Relaxed surfaces of Sc3BiTe2 (P63/mmc)

Miller indices refer to the conventional cell with roughly a = 4.2 Å, c = 20.6 Å. A slab's termination, or an adsorbate's site, needn't be the most stable one. Unless it was free, the lattice is the bulk crystal's, which may come from another functional.

A (10-10) slab (6 Bi, 18 Sc and 12 Te atoms), relaxed in r2SCAN:
36
Lattice="4.2234 0 0 0 20.5327 0 0 0 24.6536" pbc="T T F"
Bi 0 15.4 7.354
Te 0 1.624 7.456
Te 0 8.643 7.456
Sc 2.112 13.82 8.721
Sc 2.112 16.979 8.721
Sc 2.112 0.083 8.823
Sc 2.112 3.246 8.772
Sc 2.112 7.02 8.772
Sc 2.112 10.183 8.823
Bi 0 5.133 9.727
Te 0 11.994 9.864
Te 0 18.805 9.864
Te 2.112 1.694 11.187
Te 2.112 8.572 11.187
Bi 2.112 15.4 11.196
Sc 0 0 12.327
Sc 0 3.433 12.271
Sc 0 6.833 12.271
Sc 0 10.266 12.327
Sc 0 13.7 12.383
Sc 0 17.099 12.383
Bi 2.112 5.133 13.457
Te 2.112 11.961 13.467
Te 2.112 18.838 13.467
Te 0 1.728 14.79
Te 0 8.539 14.79
Bi 0 15.4 14.927
Sc 2.112 10.349 15.83
Sc 2.112 20.45 15.83
Sc 2.112 3.553 15.932
Sc 2.112 6.713 15.932
Sc 2.112 13.512 15.882
Sc 2.112 17.287 15.882
Te 0 11.89 17.198
Te 0 18.909 17.198
Bi 0 5.133 17.3

A (20-21) slab (12 Bi, 36 Sc and 24 Te atoms), relaxed in r2SCAN with the first 29 atoms held:
72
Lattice="4.2234 0 0 2.1117 41.228 0 0 0 27.3475" pbc="T T F"
Sc 2.112 33.762 11.55
Te 2.112 7.999 11.704
Sc 2.112 37.171 11.854
Bi 4.223 25.132 12.006
Sc 2.112 40.579 12.157
Bi 2.112 14.798 12.309
Sc 4.223 2.759 12.461
Te 4.223 31.931 12.611
Sc 4.223 6.168 12.765
Te 2.112 21.597 12.915
Sc 4.223 9.577 13.068
Te 4.223 38.785 13.222
Sc 4.223 12.985 13.372
Te 2.112 28.451 13.525
Sc 4.223 16.394 13.675
Bi 2.112 4.356 13.827
Sc 4.223 19.803 13.979
Bi 2.112 35.25 14.131
Sc 4.223 23.211 14.283
Te 2.112 11.155 14.433
Sc 4.223 26.62 14.586
Te 4.223 0.821 14.736
Sc 4.223 30.029 14.89
Te 2.112 18.008 15.043
Sc 4.223 33.437 15.193
Te 4.223 7.674 15.347
Sc 4.223 36.846 15.497
Bi 2.112 24.808 15.649
Sc 4.223 40.255 15.801
Te 4.223 1.377 7.527
Te 4.223 8.361 8.025
Bi 4.223 15.138 8.518
Sc 4.223 40.917 8.82
Sc 2.112 2.905 8.927
Sc 2.112 6.624 9.199
Te 4.223 21.925 9.246
Sc 2.112 9.802 9.497
Te 2.112 39.106 9.596
Sc 2.112 13.429 9.724
Te 4.223 28.782 9.863
Sc 2.112 16.606 10.009
Bi 4.223 4.698 10.07
Sc 2.112 20.232 10.425
Bi 4.223 35.523 10.486
Te 4.223 11.504 10.729
Sc 2.112 23.413 10.716
Sc 2.112 27.053 11.043
Te 2.112 1.175 11.223
Te 4.223 18.329 11.332
Sc 2.112 30.236 11.325
Sc 2.112 2.534 16.108
Bi 4.223 14.458 16.08
Te 2.112 31.609 16.174
Sc 2.112 5.739 16.394
Sc 2.112 9.343 16.627
Te 4.223 21.28 16.622
Sc 2.112 12.512 16.942
Te 2.112 38.6 16.933
Te 4.223 28.082 17.204
Sc 2.112 16.22 17.271
Sc 2.112 19.39 17.534
Bi 4.223 4.023 17.595
Sc 2.112 22.998 17.947
Bi 4.223 34.796 17.923
Te 4.223 10.774 18.111
Sc 2.112 26.162 18.24
Sc 2.112 29.772 18.397
Te 4.223 17.715 18.735
Sc 2.112 36.495 18.719
Sc 2.112 32.856 18.762
Bi 4.223 24.459 19.447
Te 4.223 31.157 19.925

A (10-11) slab (6 Bi, 18 Sc and 12 Te atoms), relaxed in r2SCAN with the first 15 atoms held:
36
Lattice="4.2234 0 0 2.1117 20.856 0 0 0 26.3029" pbc="T T F"
Te 2.112 0.598 11.051
Sc 2.112 16.204 11.354
Te 4.223 10.919 11.651
Sc 2.112 19.573 11.954
Te 2.112 7.372 12.258
Sc 4.223 2.086 12.554
Te 4.223 17.693 12.858
Sc 4.223 5.455 13.155
Bi 2.112 14.092 13.455
Sc 4.223 8.824 13.755
Bi 2.112 3.557 14.055
Sc 4.223 12.193 14.355
Te 2.112 20.812 14.652
Sc 4.223 15.563 14.955
Te 2.112 10.277 15.252
Te 4.223 1.141 7.449
Te 4.223 8.068 8.632
Sc 4.223 20.176 8.563
Sc 2.112 2.554 8.975
Te 2.112 18.327 9.249
Sc 2.112 6.227 9.637
Bi 4.223 14.725 9.821
Sc 2.112 9.361 10.236
Bi 4.223 4.22 10.321
Sc 2.112 12.938 10.798
Sc 4.223 18.936 15.38
Te 4.223 6.675 15.902
Sc 2.112 1.534 16.159
Te 2.112 17.223 16.483
Sc 2.112 4.662 16.762
Bi 4.223 13.294 17.211
Sc 2.112 8.239 17.276
Bi 4.223 2.847 17.797
Sc 2.112 11.297 17.918
Sc 2.112 14.965 18.057
Te 4.223 9.492 18.914

A (10-16) slab (10 Bi, 30 Sc and 20 Te atoms), relaxed in r2SCAN:
60
Lattice="4.2234 0 0 0 30.0533 0 0 0 25.7552" pbc="T T F"
Bi 2.112 27.223 7.327
Te 2.112 7.143 7.423
Te 2.112 17.196 7.441
Sc 0 9.174 7.971
Bi 2.112 11.41 7.965
Sc 0 29.176 7.995
Te 2.112 1.383 8.114
Sc 0 19.161 8.054
Te 2.112 21.362 8.069
Sc 2.112 24.381 8.079
Sc 2.112 4.295 8.202
Sc 2.112 14.338 8.179
Te 0 4.649 10.041
Te 0 14.693 10.032
Bi 0 24.684 9.986
Sc 0 11.731 10.203
Sc 0 1.707 10.277
Sc 0 21.679 10.268
Sc 2.112 26.787 10.341
Sc 2.112 6.717 10.392
Sc 2.112 16.742 10.398
Bi 0 8.793 10.812
Te 0 18.759 10.843
Te 0 28.823 10.835
Te 2.112 1.935 12.433
Te 2.112 11.986 12.397
Bi 2.112 21.965 12.406
Sc 0 4.027 12.9
Sc 2.112 9.028 12.859
Sc 0 14.028 12.878
Sc 2.112 19.029 12.896
Sc 0 24.029 12.855
Sc 2.112 29.055 12.878
Bi 2.112 6.091 13.349
Te 2.112 26.121 13.322
Te 2.112 16.071 13.359
Te 0 9.298 14.912
Bi 0 19.263 14.943
Te 0 29.287 14.92
Sc 2.112 1.27 15.414
Sc 2.112 11.315 15.357
Sc 2.112 21.339 15.363
Sc 0 6.377 15.487
Sc 0 26.35 15.478
Sc 0 16.325 15.552
Te 0 13.363 15.723
Te 0 23.407 15.715
Bi 0 3.373 15.769
Sc 2.112 13.718 17.577
Sc 2.112 23.761 17.553
Te 2.112 26.674 17.641
Sc 2.112 3.675 17.676
Te 2.112 6.694 17.686
Sc 0 8.896 17.701
Bi 2.112 16.646 17.79
Sc 0 18.883 17.784
Sc 0 28.934 17.76
Te 2.112 10.86 18.314
Te 2.112 20.913 18.332
Bi 2.112 0.833 18.428
